Relaxed structures: Pnna GeAsSe(001) on P63mc ZnO(10-10)

1 cell of GeAsSe(001) on 3 of ZnO(10-10), with [100] along [0001]; the film is strained by +2.2% and −4.8% in the plane and +1.7% along its normal. The learned potential PET-MAD placed the film on the substrate, for up to three pairs of terminations. DFT then relaxed up to 6 Å on each side of the interface, with the rest of the substrate held and the rest of the film rigid, and the same atoms of each slab alone.

The interface (16 As, 16 Ge, 48 O, 16 Se and 48 Zn atoms), relaxed in r2SCAN+rVV10:
144
Lattice="0 5.2019 0 -9.6961 0 0 0 0 57.6" pbc="T T F"
O -8.083 3.217 6.667
O -4.851 3.217 6.667
O -1.619 3.217 6.667
Zn -8.087 5.027 6.991
Zn -4.855 5.027 6.991
Zn -1.623 5.027 6.991
Zn -6.467 2.608 7.469
Zn -3.235 2.608 7.469
Zn -0.003 2.608 7.469
O -6.471 0.644 7.596
O -3.239 0.644 7.596
O -0.007 0.644 7.596
O -6.465 3.235 9.425
O -3.233 3.235 9.425
O -0.001 3.235 9.425
Zn -6.465 5.194 9.498
Zn -3.233 5.194 9.498
Zn -0.001 5.194 9.498
Zn -8.081 2.624 10.343
Zn -4.849 2.624 10.343
Zn -1.617 2.624 10.343
O -8.081 0.644 10.374
O -4.849 0.644 10.374
O -1.617 0.644 10.374
Zn -8.08 0.002 12.228
Zn -4.848 0.002 12.228
Zn -1.616 0.002 12.228
O -8.08 3.228 12.228
O -4.848 3.228 12.228
O -1.616 3.228 12.228
O -6.464 0.627 13.162
O -3.232 0.627 13.162
O 0 0.627 13.162
Zn -6.464 2.603 13.162
Zn -3.232 2.603 13.162
Zn 0 2.603 13.162
Zn -6.464 0.002 15.028
Zn -3.232 0.002 15.028
Zn 0 0.002 15.028
O -6.464 3.228 15.028
O -3.232 3.228 15.028
O 0 3.228 15.028
O -8.08 0.627 15.96
O -4.848 0.627 15.96
O -1.616 0.627 15.96
Zn -8.08 2.603 15.96
Zn -4.848 2.603 15.96
Zn -1.616 2.603 15.96
Zn -8.08 0.002 17.826
Zn -4.848 0.002 17.826
Zn -1.616 0.002 17.826
O -8.08 3.228 17.826
O -4.848 3.228 17.826
O -1.616 3.228 17.826
O -6.464 0.627 18.759
O -3.232 0.627 18.759
O 0 0.627 18.759
Zn -6.464 2.603 18.759
Zn -3.232 2.603 18.759
Zn 0 2.603 18.759
Zn -6.464 0.002 20.625
Zn -3.232 0.002 20.625
Zn 0 0.002 20.625
O -6.464 3.228 20.625
O -3.232 3.228 20.625
O 0 3.228 20.625
O -8.08 0.627 21.558
O -4.848 0.627 21.558
O -1.616 0.627 21.558
Zn -8.08 2.603 21.558
Zn -4.848 2.603 21.558
Zn -1.616 2.603 21.558
Zn -8.068 0.007 23.424
Zn -4.859 0.013 23.432
Zn -1.605 0.01 23.429
O -8.061 3.233 23.423
O -4.874 3.234 23.43
O -1.593 3.231 23.427
O -9.682 0.622 24.338
O -3.23 0.634 24.318
Zn -9.663 2.583 24.319
Zn -3.237 2.592 24.267
O -6.468 0.624 24.364
Zn -6.477 2.588 24.368
Zn -3.226 0.028 26.242
O -9.641 3.217 26.221
O -3.224 3.261 26.165
Zn -9.66 5.195 26.245
Zn -6.48 0.003 26.275
O -6.493 3.219 26.282
Zn -1.603 2.464 26.778
Zn -4.826 2.502 26.893
O -1.594 0.628 27.034
O -4.841 0.646 27.05
Zn -8.079 2.455 27.12
O -8.084 0.571 27.156
Se -6.142 0.129 29.538
Se -3.158 2.091 29.496
As -0.628 4.618 29.605
As -8.61 2.851 29.735
Ge -4.641 1.102 31.057
Ge -2.2 3.537 31.126
Ge -9.485 1.081 31.231
Ge -7.035 3.955 31.223
As -3.757 4.623 32.639
As -5.445 2.816 32.657
Se -8.034 0.159 32.845
Se -1.3 2.056 32.75
Se -7.952 2.785 35.517
Se -1.296 4.642 35.514
As -5.47 0.208 35.724
As -3.772 2.007 35.724
Ge -9.472 3.713 37.054
Ge -2.188 0.881 37.184
Ge -7.055 1.337 37.178
Ge -4.621 3.708 37.321
As -8.624 0.21 38.644
As -0.625 2.022 38.651
Se -6.139 2.751 38.853
Se -3.106 4.664 38.856
Se -6.137 0.16 41.537
Se -3.102 2.067 41.542
As -8.623 2.814 41.74
As -0.629 4.625 41.745
Ge -4.619 1.107 43.072
Ge -2.183 3.482 43.217
Ge -7.053 3.942 43.208
Ge -9.466 1.117 43.332
As -5.47 2.811 44.667
As -3.771 4.608 44.671
Se -7.951 0.181 44.871
Se -1.289 2.038 44.877
Se -7.94 2.777 47.578
Se -1.292 4.668 47.577
As -5.462 0.216 47.804
As -3.766 2.02 47.807
Ge -9.465 3.722 49.1
Ge -7.049 1.343 49.249
Ge -2.184 0.892 49.254
Ge -4.616 3.719 49.392
As -8.628 0.214 50.703
As -0.606 2.026 50.703
Se -6.131 2.759 50.914
Se -3.104 4.674 50.918

The strained slab of Pnna GeAsSe(001) alone (16 As, 16 Ge and 16 Se atoms), relaxed in r2SCAN+rVV10:
48
Lattice="0 5.2019 0 -9.6961 0 0 0 0 34.56" pbc="T T F"
Se -6.125 0.159 6.566
Se -3.081 2.083 6.564
As -8.618 2.814 6.786
As -0.588 4.63 6.784
Ge -4.602 1.122 8.08
Ge -2.175 3.511 8.229
Ge -7.03 3.933 8.23
Ge -9.452 1.121 8.383
As -5.439 2.815 9.677
As -3.766 4.63 9.675
Se -7.926 0.164 9.898
Se -1.282 2.078 9.897
Se -7.936 2.787 12.602
Se -1.281 4.644 12.599
As -5.454 0.21 12.808
As -3.756 2.009 12.809
Ge -9.457 3.715 14.139
Ge -2.172 0.883 14.268
Ge -7.039 1.339 14.263
Ge -4.605 3.711 14.406
As -8.609 0.212 15.729
As -0.609 2.024 15.736
Se -6.123 2.753 15.938
Se -3.091 4.666 15.941
Se -6.121 0.162 18.622
Se -3.087 2.069 18.626
As -8.607 2.816 18.825
As -0.614 4.627 18.83
Ge -4.603 1.109 20.157
Ge -2.168 3.484 20.302
Ge -7.038 3.944 20.293
Ge -9.45 1.119 20.417
As -5.455 2.813 21.751
As -3.755 4.61 21.755
Se -7.935 0.183 21.956
Se -1.273 2.04 21.962
Se -7.925 2.779 24.663
Se -1.276 4.67 24.662
As -5.446 0.218 24.889
As -3.751 2.022 24.892
Ge -9.45 3.724 26.185
Ge -2.168 0.894 26.339
Ge -7.034 1.346 26.333
Ge -4.6 3.721 26.477
As -8.613 0.216 27.787
As -0.591 2.028 27.788
Se -6.115 2.761 27.999
Se -3.089 4.676 28.003
